Relaxed structures from a DFT study of an O vacancy near the interface of amorphous Al2O3 on amorphous In3GaZn2O8

They can include metastable forms and reference structures, such as a clean host or a free molecule. Learned potentials proposed many of the starting structures, and made any amorphous part.

A periodic cell (Al52Ga10In30O157Zn20), relaxed in r2SCAN:
269
Lattice="11 0 0 0 11 0 0 0 26.1985" pbc="T T T"
O 0.345 10.051 0.209
O 7.527 9.464 0.259
In 8.212 3.558 0.424
O 5.444 7.121 0.398
In 2.556 3.73 0.644
Zn 6.923 0.247 0.756
Zn 3.621 0.338 0.758
O 9.174 5.226 1.013
Ga 5.705 5.294 0.988
O 6.024 3.247 1.111
In 3.427 7.449 1.102
O 1.289 7.724 1.14
In 9.397 9.106 1.074
O 3.843 5.215 1.414
In 0.069 6.019 1.419
Zn 0.056 2.394 1.616
O 9.187 2.259 1.693
O 3.28 9.667 1.723
O 3.314 2.034 1.904
Zn 1.342 9.718 1.951
O 1.026 3.973 2.257
O 5.866 0.135 2.395
O 9.462 7.499 2.413
O 0.882 0.791 2.568
O 8.879 10.518 2.575
O 6.499 5.718 2.692
Zn 8.441 5.753 2.742
In 5.374 2.142 2.754
O 3.938 7.271 3.147
Zn 4.161 5.191 3.414
Ga 10.346 0.084 3.525
Ga 2.364 1.545 3.475
Zn 8.896 2.725 3.531
O 0.586 6.508 3.611
O 0.273 9.438 3.64
In 4.275 9.456 3.571
O 7.183 1.971 3.93
O 9.441 4.513 4.01
Ga 10.213 7.737 4.124
In 7.278 10.713 4.14
O 4.751 3.52 4.167
O 6.159 8.938 4.184
O 3.55 0.36 4.282
In 0.663 4.434 4.307
Zn 2.326 7.114 4.301
O 10.058 1.503 4.611
In 6.428 6.908 4.584
O 2.687 5.28 4.813
O 1.787 2.583 4.888
O 8.551 7.137 5.008
O 2.955 8.708 5.23
Zn 1.196 9.494 5.395
In 6.316 2.879 5.62
O 8.851 10.172 5.577
O 6.86 5.003 5.666
O 10.857 8.099 5.903
O 6.352 0.501 5.985
Zn 4.321 0.512 6.051
In 8.972 4.983 6.067
In 3.123 3.916 6.236
O 0.135 4.857 6.292
O 5.161 6.932 6.27
In 9.172 1.05 6.488
Zn 1.177 1.605 6.529
O 4.511 2.394 6.607
O 8.126 2.957 6.753
In 8.893 8.413 6.857
O 1.16 10.67 6.876
Zn 0.397 6.573 7.077
In 3.894 8.255 7.14
Zn 5.875 5.477 7.317
O 10.611 2.049 7.502
O 4.307 10.302 7.609
O 9.371 6.415 7.657
O 2.126 2.836 7.761
O 1.792 7.763 7.88
O 7.173 8.736 7.988
In 6.443 10.759 8.008
O 4.173 4.727 8.076
Ga 0.933 9.475 8.232
O 8.374 0.556 8.401
In 4.008 2.534 8.71
O 10.178 9.136 8.789
O 5.961 1.713 8.928
In 7.793 2.775 8.867
O 6.832 4.827 8.918
In 0.381 3.013 9.132
O 4.387 8.02 9.243
Zn 8.648 5.592 9.263
O 9.445 3.848 9.747
Zn 2.265 7.507 9.84
In 6.567 8.155 9.922
O 1.817 9.643 9.852
In 3.96 10.098 9.875
O 3.268 1.063 9.998
In 4.806 5.22 10.054
In 9.261 0.075 10.207
O 6.085 10.2 10.192
Ga 10.151 8.043 10.345
O 10.872 1.316 10.372
O 1.819 3.748 10.428
O 8.499 7.187 10.422
O 0.518 6.892 10.631
Zn 1.517 0.433 10.693
O 4.626 3.259 10.717
Zn 5.959 1.651 10.943
O 7.962 1.679 10.908
O 3.195 6.316 11.067
O 6.013 6.488 11.175
O 9.841 9.5 11.526
Ga 3.006 2.776 11.595
In 9.232 2.954 11.922
In 1.418 5.317 11.891
O 3.72 9.52 12.008
Zn 7.863 6.383 12.168
O 2.123 1.307 12.336
In 4.485 7.464 12.326
O 10.836 4.01 12.513
O 5.284 1.231 12.692
O 7.965 4.541 12.682
O 6.24 8.583 12.69
Zn 5.496 10.348 12.763
O 2.917 4.105 12.87
O 10.065 1.405 13.314
Ga 9.921 8.935 13.306
O 8.681 7.552 13.516
Ga 0.885 1.454 13.65
O 0.629 8.377 13.734
In 2.466 9.469 13.674
O 0.925 5.676 14.046
O 3.397 7.536 14.025
Al 0.013 4.215 14.245
Ga 5.874 1.957 14.26
O 5.611 3.811 14.263
Al 7.388 4.16 14.296
O 7.695 2.385 14.446
Zn 3.78 4.384 14.474
In 7.13 8.569 14.585
O 1.336 10.953 14.61
O 6.322 10.526 14.664
O 1.022 2.883 14.792
O 9.382 9.907 14.804
Al 0.76 7.103 14.976
In 9.193 1.087 15.207
O 9.571 4.431 15.268
O 7.271 5.602 15.408
O 3.089 9.393 15.744
O 4.036 5.766 15.933
O 10.2 7.258 15.852
Al 3.643 7.64 15.873
O 5.623 7.66 15.928
O 5.255 1.572 16.032
Al 8.955 5.987 15.993
O 1.93 6.916 16.247
Al 6.179 0.075 16.322
Al 9.75 8.959 16.305
Al 1.842 10.528 16.314
O 3.038 3.532 16.382
Al 5.742 5.831 16.438
Al 1.286 2.636 16.59
O 8.061 8.434 16.612
O 7.896 0.356 16.74
O 10.446 2.055 16.701
Al 2.39 5.232 16.761
O 2.139 1.139 16.917
O 0.28 9.695 16.918
O 0.7 4.358 17.041
Al 4.503 2.81 17.106
Al 9.806 3.67 17.221
O 5.689 4.158 17.31
O 5.504 9.851 17.362
Al 6.5 8.276 17.481
O 8.073 2.926 17.611
O 8.893 5.244 17.597
O 3.889 7.777 17.913
O 6.592 6.416 17.988
Al 7.285 4.449 18.089
Al 7.988 1.298 18.224
O 2.541 10.231 18.23
Al 4.086 9.463 18.329
O 2.559 5.353 18.516
O 4.15 1.959 18.654
Al 0.805 9.582 18.663
Al 2.464 1.091 18.84
O 1.419 2.602 18.771
O 6.534 0.75 19.037
O 10.178 3.531 19.076
Al 1.078 4.403 19.066
Al 2.78 7.003 19.059
O 1.326 7.976 19.194
O 6.771 8.611 19.229
O 9.284 0.939 19.333
O 10.119 9.095 19.274
O 0.675 0.237 19.403
O 0.013 5.776 19.44
Al 10.821 1.904 19.46
Al 7.174 6.916 19.685
O 7.548 4.614 19.84
Al 5.413 1.86 19.945
Al 9.404 5.04 19.878
Al 10.619 7.442 19.907
O 8.871 6.816 20.018
O 4.495 9.697 20.047
Al 6.284 10.103 20.241
Al 9.442 10.409 20.226
O 2.775 0.779 20.716
O 3.515 6.782 20.671
O 1.78 4.312 20.897
O 6.019 6.328 20.894
O 7.907 10.271 21.016
O 0.319 1.933 21.212
Al 6.217 4.534 21.188
Al 1.021 0.237 21.257
O 5.613 0.674 21.286
O 1.826 9.635 21.439
Al 3.528 10.275 21.473
O 9.815 4.636 21.579
Al 2.905 5.449 21.645
O 0.043 7.388 21.636
O 10.393 10.518 21.675
Al 4.94 7.477 21.756
O 6.11 8.837 21.937
Al 1.294 3.066 22.05
O 4.314 4.538 22.242
Al 6.596 1.6 22.439
Al 1.573 8.112 22.372
Al 0.057 5.733 22.474
O 3.543 8.458 22.572
Al 7.532 9.601 22.596
O 8.206 2.313 22.745
O 7.173 4.831 22.787
O 1.849 6.303 22.789
Al 8.836 4.17 22.977
O 2.66 2.433 23.05
O 3.95 10.927 23.211
O 0.571 4.041 23.309
O 0.977 0.375 23.44
O 8.963 8.964 23.425
Al 10.473 10.088 23.357
O 6.933 0.065 23.513
Al 4.082 3.35 23.498
O 5.079 6.729 23.547
O 5.555 2.379 23.67
O 9.731 5.888 23.719
Al 2.606 0.839 23.818
O 0.667 8.788 23.855
Al 6.491 5.816 24.094
Al 4.056 8.04 24.196
Al 8.677 1.648 24.334
Al 9.206 7.424 24.349
Al 5.339 10.839 24.312
O 9.832 0.351 24.599
O 9.354 3.401 24.65
O 7.483 7.162 24.754
O 5.298 9.158 24.853
Al 0.099 3.834 24.966
O 3.979 3.4 25.288
O 2.749 7.983 25.329
Al 0.551 0.577 25.356
O 2.373 0.566 25.517
O 6.446 4.671 25.461
O 7.455 1.827 25.625
Al 5.672 2.626 25.55
Al 0.944 8.388 25.605
O 5.18 0.798 25.811
O 10.187 7.759 25.782
Al 6.505 8.243 25.782
O 0.504 2.316 25.858
O 1 4.962 25.968

A periodic cell (Al52Ga10In30O157Zn20, charge +2), relaxed in HSE06:
269
Lattice="11 0 0 0 11 0 0 0 26.1985" pbc="T T T"
O 7.608 9.546 0.236
O 0.376 10.054 0.186
O 5.416 7.245 0.37
In 8.162 3.622 0.469
Zn 3.703 0.323 0.744
In 2.607 3.74 0.72
Ga 5.712 5.412 1.002
Zn 7.467 0.392 1.058
O 6.047 3.252 1.102
O 9.248 5.189 1.073
In 3.419 7.496 1.11
O 1.295 7.718 1.118
In 9.42 9.045 1.084
O 3.871 5.262 1.413
In 0.122 5.994 1.482
Zn 0.011 2.364 1.631
O 9.107 2.203 1.655
O 3.291 9.681 1.739
O 3.328 2.018 1.899
Zn 1.351 9.76 1.954
O 5.988 0.191 2.339
O 1.018 3.921 2.278
O 9.495 7.484 2.412
O 8.884 10.544 2.491
O 0.871 0.777 2.573
In 5.404 2.133 2.735
O 6.524 5.793 2.669
Zn 8.463 5.76 2.777
O 3.9 7.268 3.145
Zn 4.154 5.183 3.427
Ga 10.322 0.056 3.538
Ga 2.371 1.53 3.471
Zn 8.889 2.706 3.533
O 0.584 6.474 3.617
O 0.251 9.426 3.629
In 4.218 9.409 3.618
O 7.185 1.965 3.961
O 9.441 4.485 4.019
O 4.79 3.514 4.111
Ga 10.218 7.717 4.129
O 6.124 8.942 4.152
In 7.219 10.716 4.179
O 3.562 0.341 4.267
In 0.658 4.394 4.327
Zn 2.323 7.067 4.337
O 10.048 1.487 4.593
In 6.432 6.931 4.605
O 2.685 5.233 4.824
O 1.786 2.557 4.881
O 8.541 7.143 4.975
O 2.921 8.684 5.241
Zn 1.168 9.475 5.405
O 8.843 10.178 5.521
In 6.295 2.909 5.602
O 6.855 5.02 5.657
O 10.829 8.087 5.898
O 6.341 0.49 5.998
Zn 4.324 0.526 6.052
In 8.962 4.953 6.068
In 3.075 3.913 6.287
O 0.124 4.852 6.285
O 5.141 6.946 6.258
In 9.143 1.052 6.468
Zn 1.162 1.574 6.523
O 4.504 2.42 6.585
O 8.097 2.952 6.733
In 8.88 8.407 6.833
O 1.135 10.646 6.881
Zn 0.36 6.565 7.091
In 3.877 8.258 7.145
Zn 5.843 5.475 7.304
O 10.586 2.056 7.456
O 9.336 6.402 7.624
O 4.302 10.293 7.601
O 2.12 2.785 7.764
O 1.775 7.754 7.865
O 7.171 8.727 7.953
In 6.428 10.741 8.008
O 4.149 4.711 8.078
Ga 0.921 9.456 8.237
O 8.359 0.535 8.37
In 4.002 2.504 8.699
In 7.762 2.756 8.836
O 10.167 9.123 8.792
O 5.945 1.691 8.917
O 6.805 4.804 8.895
In 0.346 2.974 9.107
Zn 8.619 5.571 9.237
O 4.367 8.021 9.226
O 9.414 3.814 9.694
Zn 2.252 7.497 9.823
O 1.825 9.624 9.84
In 6.547 8.118 9.864
In 3.958 10.084 9.878
O 3.272 1.043 9.999
In 4.794 5.186 10.049
In 9.247 0.049 10.171
O 6.075 10.146 10.176
O 10.857 1.274 10.324
Ga 10.126 8.031 10.346
O 1.789 3.732 10.374
O 8.479 7.169 10.399
O 0.501 6.889 10.618
Zn 1.508 0.408 10.666
O 4.593 3.236 10.704
Zn 5.944 1.649 10.932
O 7.952 1.644 10.866
O 3.184 6.298 11.048
O 5.982 6.486 11.129
Ga 2.949 2.761 11.548
O 9.825 9.492 11.524
In 1.393 5.297 11.821
In 9.203 2.929 11.851
O 3.71 9.511 12.029
Zn 7.841 6.359 12.141
O 2.067 1.304 12.309
In 4.452 7.459 12.289
O 10.826 3.959 12.396
O 7.926 4.488 12.609
O 5.343 1.186 12.694
O 6.203 8.507 12.719
O 2.874 4.092 12.823
Zn 5.532 10.302 12.776
O 9.988 1.382 13.33
Ga 9.909 8.945 13.308
O 8.69 7.551 13.493
Ga 0.807 1.415 13.598
In 2.46 9.436 13.685
O 0.611 8.383 13.777
O 0.854 5.655 13.969
O 3.393 7.516 14.023
Al 10.933 4.197 14.114
Ga 5.874 2.004 14.218
O 5.657 3.846 14.27
Al 7.516 4.16 14.29
Zn 3.819 4.441 14.353
O 7.671 2.366 14.533
In 7.12 8.451 14.575
O 1.353 10.954 14.594
O 0.921 2.874 14.719
O 6.402 10.417 14.671
Al 0.74 7.049 14.945
O 9.42 9.901 14.855
O 9.437 4.451 15.015
In 9.103 1.023 15.238
O 7.273 5.639 15.358
O 3.047 9.352 15.784
O 5.199 1.489 15.93
O 4.028 5.714 15.911
O 10.2 7.19 15.873
Al 3.613 7.584 15.86
O 5.602 7.609 15.933
Al 8.965 5.902 15.953
O 1.907 6.822 16.218
Al 6.141 0.004 16.273
O 2.987 3.479 16.289
Al 9.765 8.896 16.308
Al 1.784 10.502 16.288
Al 5.749 5.758 16.36
Al 1.207 2.618 16.452
O 8.068 8.392 16.604
O 10.366 2.026 16.676
Al 2.393 5.16 16.739
O 7.761 0.354 16.904
O 1.992 1.123 16.943
Al 4.505 2.801 16.932
O 0.279 9.664 16.98
O 0.68 4.246 17.119
O 5.709 4.086 17.204
Al 9.735 3.489 17.431
Al 6.51 8.177 17.432
O 5.526 9.809 17.412
O 8.865 5.064 17.526
O 7.984 2.8 17.917
O 6.598 6.278 17.941
O 3.868 7.723 17.891
Al 7.228 4.388 18.096
Al 4.073 9.398 18.302
O 2.571 10.251 18.268
Al 7.84 1.16 18.464
O 4.167 2.009 18.473
O 2.586 5.292 18.503
Al 0.854 9.574 18.718
Al 2.496 1.096 18.751
O 1.451 2.55 18.968
Al 2.792 6.943 19.044
Al 1.123 4.346 19.068
O 10.16 3.443 19.204
O 1.369 7.949 19.22
O 6.82 8.389 19.165
O 10.184 9.05 19.318
O 9.299 0.853 19.413
O 0.041 5.706 19.441
O 6.391 0.536 19.48
O 0.77 0.207 19.603
Al 10.865 1.841 19.587
Al 7.198 6.698 19.643
O 7.446 4.653 19.881
Al 9.442 4.989 19.943
Al 10.66 7.382 19.888
Al 5.001 1.58 19.952
O 8.909 6.735 19.976
O 4.534 9.486 20.063
Al 6.343 9.728 20.163
Al 9.465 10.31 20.258
O 3.497 0.788 20.533
O 3.517 6.77 20.673
O 6.015 6.342 20.926
O 7.915 10.069 20.941
O 1.794 4.337 20.958
O 5.934 2.672 21.095
O 0.375 1.918 21.337
Al 6.179 4.601 21.336
Al 0.843 0.205 21.505
O 1.852 9.753 21.46
Al 3.576 10.163 21.464
O 9.853 4.654 21.636
O 0.075 7.404 21.623
Al 2.914 5.477 21.679
Al 4.914 7.487 21.732
O 10.278 10.479 21.789
O 6.073 8.867 21.901
Al 1.304 3.123 22.125
O 4.364 4.56 22.224
Al 1.569 8.157 22.385
Al 6.726 1.922 22.528
Al 0.09 5.777 22.505
O 3.534 8.502 22.56
Al 7.494 9.639 22.57
O 8.354 2.443 22.838
O 1.872 6.354 22.816
O 7.177 4.866 22.861
O 2.716 2.463 23.035
O 4.035 0.016 23.08
Al 8.895 4.305 23.081
O 6.804 0.209 23.184
O 1.04 0.393 23.394
O 0.6 4.101 23.382
Al 4.106 3.413 23.548
O 5.067 6.771 23.529
O 8.865 9.015 23.498
Al 10.373 10.054 23.472
O 5.618 2.527 23.739
O 9.709 5.961 23.698
Al 2.675 0.859 23.799
O 0.64 8.814 23.849
Al 6.473 5.89 24.156
Al 4.091 8.104 24.202
Al 5.377 10.936 24.256
Al 8.831 1.8 24.434
Al 9.167 7.459 24.389
O 9.89 0.41 24.61
O 5.378 9.241 24.746
O 9.416 3.525 24.755
O 7.462 7.223 24.793
Al 0.172 3.855 25.052
O 3.98 3.449 25.315
O 2.772 8.071 25.313
Al 0.622 0.575 25.373
O 2.421 0.534 25.473
O 6.47 4.792 25.537
O 7.508 1.843 25.608
Al 5.661 2.603 25.605
Al 0.962 8.407 25.613
O 5.131 0.861 25.713
O 10.202 7.786 25.758
Al 6.52 8.369 25.805
O 0.527 2.299 25.873
O 1.075 4.968 26.032

A periodic cell (Al52Ga10In30O157Zn20, charge +1, net moment 1 μB), relaxed in HSE06:
269
Lattice="11 0 0 0 11 0 0 0 26.1985" pbc="T T T"
O 7.551 9.458 0.232
O 0.381 10.049 0.188
In 8.235 3.531 0.465
O 5.522 7.148 0.582
In 2.627 3.721 0.653
Zn 6.987 0.235 0.792
Zn 3.642 0.323 0.779
O 9.279 5.166 1.026
O 6.025 3.161 1.123
Ga 5.755 5.288 1.064
In 3.458 7.44 1.098
O 1.308 7.697 1.135
In 9.395 9.068 1.085
O 3.891 5.193 1.421
In 0.147 5.969 1.449
Zn 0.084 2.394 1.611
O 9.211 2.24 1.714
O 3.291 9.647 1.732
O 3.319 2.015 1.908
Zn 1.351 9.7 1.953
O 1.072 3.96 2.267
O 5.889 0.119 2.392
O 9.485 7.476 2.405
O 0.887 0.779 2.57
O 8.881 10.488 2.563
O 6.564 5.658 2.742
Zn 8.503 5.722 2.741
In 5.386 2.102 2.77
O 3.912 7.237 3.145
Zn 4.131 5.146 3.434
Ga 10.347 0.066 3.503
Ga 2.371 1.52 3.482
Zn 8.899 2.676 3.56
O 0.585 6.473 3.615
O 0.271 9.422 3.634
In 4.26 9.406 3.586
O 7.182 1.931 3.956
O 9.46 4.465 4.025
Ga 10.22 7.714 4.118
O 4.764 3.482 4.158
O 6.149 8.909 4.168
In 7.266 10.68 4.159
O 3.553 0.324 4.274
In 0.664 4.402 4.319
Zn 2.326 7.072 4.314
O 10.053 1.444 4.628
In 6.451 6.886 4.591
O 2.681 5.237 4.839
O 1.783 2.554 4.889
O 8.557 7.116 4.993
O 2.945 8.677 5.232
Zn 1.188 9.471 5.398
In 6.309 2.865 5.617
O 8.817 10.15 5.602
O 6.867 4.979 5.678
O 10.845 8.078 5.893
Zn 4.332 0.492 6.047
O 6.35 0.477 5.998
In 8.971 4.949 6.064
In 3.093 3.882 6.264
O 0.125 4.839 6.289
O 5.167 6.921 6.255
In 9.151 1.021 6.502
Zn 1.156 1.577 6.536
O 4.505 2.383 6.603
O 8.106 2.925 6.756
In 8.889 8.384 6.846
O 1.153 10.642 6.88
Zn 0.373 6.557 7.074
In 3.891 8.228 7.126
Zn 5.857 5.454 7.307
O 10.585 2.043 7.487
O 9.345 6.386 7.64
O 4.321 10.261 7.597
O 2.114 2.803 7.778
O 1.784 7.74 7.87
O 7.175 8.721 7.967
In 6.445 10.736 8.007
O 4.157 4.7 8.072
Ga 0.923 9.447 8.228
O 8.361 0.544 8.426
In 4.002 2.501 8.699
O 10.176 9.095 8.775
O 5.951 1.697 8.931
In 7.768 2.767 8.857
O 6.806 4.807 8.919
In 0.34 2.985 9.123
O 4.379 7.988 9.215
Zn 8.618 5.58 9.253
O 9.412 3.828 9.746
Zn 2.223 7.494 9.83
O 1.821 9.616 9.838
In 3.957 10.062 9.843
In 6.54 8.117 9.859
O 3.286 1.018 9.967
In 4.765 5.216 10.035
In 9.236 0.107 10.24
O 6.067 10.144 10.182
O 10.882 1.278 10.336
Ga 10.111 8.052 10.343
O 1.727 3.777 10.426
O 8.469 7.181 10.416
Zn 1.539 0.423 10.659
O 4.556 3.262 10.702
O 0.481 6.914 10.669
Zn 5.918 1.654 10.923
O 7.941 1.701 10.917
O 3.159 6.311 11.057
O 5.968 6.492 11.139
O 9.805 9.511 11.527
Ga 2.928 2.836 11.57
In 9.168 3.005 11.92
In 1.347 5.339 11.888
O 3.698 9.516 12.007
Zn 7.814 6.429 12.172
O 2.082 1.356 12.301
In 4.445 7.465 12.289
O 10.761 4.051 12.527
O 5.323 1.208 12.681
O 7.938 4.586 12.717
O 6.19 8.528 12.73
O 2.853 4.151 12.85
Zn 5.493 10.319 12.757
O 10.003 1.424 13.309
Ga 9.896 8.966 13.31
O 8.664 7.593 13.527
Ga 0.827 1.459 13.597
In 2.434 9.436 13.648
O 0.589 8.379 13.771
O 3.381 7.529 14.012
O 0.875 5.672 14.084
Ga 5.879 2 14.205
O 5.605 3.849 14.272
Al 7.388 4.204 14.331
Al 10.937 4.228 14.256
Zn 3.781 4.459 14.402
O 7.68 2.428 14.479
O 1.316 10.951 14.54
In 7.104 8.542 14.59
O 6.341 10.489 14.668
O 0.928 2.874 14.764
O 9.392 9.943 14.826
Al 0.714 7.101 14.998
In 9.143 1.096 15.211
O 9.519 4.444 15.326
O 7.266 5.649 15.44
O 3.036 9.39 15.725
Al 3.614 7.644 15.847
O 5.242 1.582 15.939
O 4.026 5.784 15.918
O 10.172 7.261 15.909
O 5.606 7.685 15.944
Al 8.932 5.991 16.07
Al 1.78 10.529 16.239
Al 6.145 0.084 16.289
O 2.998 3.539 16.28
O 1.905 6.909 16.254
Al 9.733 8.978 16.305
Al 5.73 5.873 16.441
Al 1.209 2.644 16.529
O 8.05 8.466 16.62
O 10.375 2.062 16.708
Al 2.366 5.21 16.701
O 7.828 0.408 16.783
O 2.03 1.134 16.866
Al 4.521 2.881 16.945
O 0.255 9.732 16.938
O 0.664 4.341 17.048
Al 9.743 3.642 17.278
O 5.685 4.208 17.273
O 5.47 9.876 17.377
Al 6.496 8.316 17.473
O 8.845 5.223 17.684
O 8.01 2.924 17.777
O 3.851 7.785 17.867
O 6.573 6.459 18.009
Al 7.21 4.455 18.168
O 2.553 10.273 18.229
Al 7.913 1.273 18.312
Al 4.056 9.445 18.316
O 4.151 2.011 18.414
O 2.541 5.329 18.454
Al 2.491 1.133 18.689
Al 0.804 9.644 18.673
O 1.411 2.592 18.775
Al 2.685 6.996 18.924
Al 1.074 4.398 19.034
O 6.446 0.664 19.127
O 10.182 3.529 19.124
O 1.307 8.031 19.172
O 6.824 8.654 19.22
O 10.126 9.123 19.297
O 9.296 0.932 19.361
O 0.033 5.794 19.441
Al 10.856 1.898 19.502
O 0.743 0.238 19.555
Al 7.202 6.954 19.664
Al 5.01 1.545 19.899
O 7.396 4.688 19.941
Al 9.421 5.062 19.878
Al 10.643 7.469 19.909
O 8.889 6.822 20.023
O 4.514 9.466 20.124
Al 6.369 10.091 20.272
Al 9.469 10.414 20.264
O 3.317 0.906 20.391
O 3.456 6.833 20.513
O 1.834 4.342 20.873
O 5.973 6.569 20.894
O 7.952 10.291 21.077
O 0.426 1.952 21.248
Al 6.174 4.872 21.35
Al 4.787 7.876 21.269
O 5.601 0.593 21.359
Al 0.921 0.24 21.465
O 2.027 9.846 21.526
Al 3.714 10.511 21.467
O 9.829 4.672 21.578
Al 2.959 5.52 21.567
O 0.119 7.463 21.626
O 10.381 10.46 21.753
O 6.096 8.931 21.929
Al 1.362 3.138 22.063
O 4.431 4.561 22.075
Al 1.668 8.184 22.375
Al 6.619 1.509 22.515
Al 0.104 5.78 22.467
O 3.592 8.309 22.578
Al 7.527 9.59 22.637
O 8.202 2.296 22.738
O 1.894 6.318 22.737
O 7.192 4.914 22.851
O 2.777 2.495 22.985
Al 8.865 4.225 22.991
O 3.972 10.958 23.243
O 0.612 4.08 23.313
O 1.046 0.483 23.403
O 8.94 8.913 23.447
Al 10.41 10.004 23.43
Al 4.182 3.453 23.477
O 6.92 0.019 23.565
O 5.624 2.452 23.644
O 9.764 5.907 23.701
O 0.722 8.836 23.849
Al 2.669 0.936 23.856
O 4.944 6.365 24.017
Al 4.077 7.834 24.197
Al 8.737 1.685 24.337
Al 6.515 5.773 24.269
Al 9.199 7.393 24.393
Al 5.334 10.723 24.357
O 9.865 0.343 24.565
O 9.385 3.421 24.615
O 7.5 7.144 24.819
O 5.301 9.037 24.818
Al 0.132 3.832 24.97
Al 0.583 0.574 25.344
O 4.036 3.387 25.265
O 2.761 7.975 25.331
O 2.395 0.614 25.526
O 7.502 1.809 25.616
Al 5.705 2.568 25.567
O 6.606 4.64 25.608
Al 0.98 8.393 25.616
O 5.201 0.753 25.791
O 0.468 2.297 25.838
O 10.216 7.79 25.759
Al 6.503 8.216 25.835
O 1.07 4.917 25.976
